Relaxed crystal structures

Ni6AlSi (P4/mmm), relaxed in r2SCAN:
{"group": "P4/mmm", "cell": {"a": 4.947, "c": 3.488}, "sites": [["Si", "1a", 0, 0, 0], ["Al", "1c", 0.5, 0.5, 0], ["Ni", "2f", 0, 0.5, 0], ["Ni", "4k", 0.2461, 0.2461, 0.5]]}

TiNi6Si (P4/mmm), relaxed in OFR2:
{"group": "P4/mmm", "cell": {"a": 3.526, "c": 6.965}, "sites": [["Si", "1a", 0, 0, 0], ["Ti", "1b", 0, 0, 0.5], ["Ni", "1c", 0.5, 0.5, 0], ["Ni", "1d", 0.5, 0.5, 0.5], ["Ni", "4i", 0, 0.5, 0.2416]]}

Pd6SiB (Pmc21), relaxed in r2SCAN:
{"group": "Pmc2_1", "cell": {"a": 7.654, "b": 5.032, "c": 5.66}, "sites": [["B", "2a", 0, 0.1952, 0.89], ["Si", "2b", 0.5, 0.3021, 0.1134], ["Pd", "2a", 0, 0.6024, 0.0366], ["Pd", "2b", 0.5, 0.8617, 0.9976], ["Pd", "4c", 0.1766, 0.0741, 0.1766], ["Pd", "4c", 0.2995, 0.4199, 0.8234]]}

V6SiB (Pmc21), relaxed in r2SCAN:
{"group": "Pmc2_1", "cell": {"a": 7.34, "b": 4.817, "c": 5.57}, "sites": [["B", "2a", 0, 0.1674, 0.89], ["Si", "2b", 0.5, 0.3449, 0.0811], ["V", "2a", 0, 0.6189, 0.0179], ["V", "2b", 0.5, 0.8652, 0.9733], ["V", "4c", 0.1943, 0.1216, 0.1969], ["V", "4c", 0.2727, 0.3706, 0.7757]]}

V6IrSi (Pm-3), relaxed in revTPSS:
{"group": "Pm-3", "cell": {"a": 4.703}, "sites": [["Si", "1a", 0, 0, 0], ["Ir", "1b", 0.5, 0.5, 0.5], ["V", "6f", 0.2493, 0, 0.5]]}
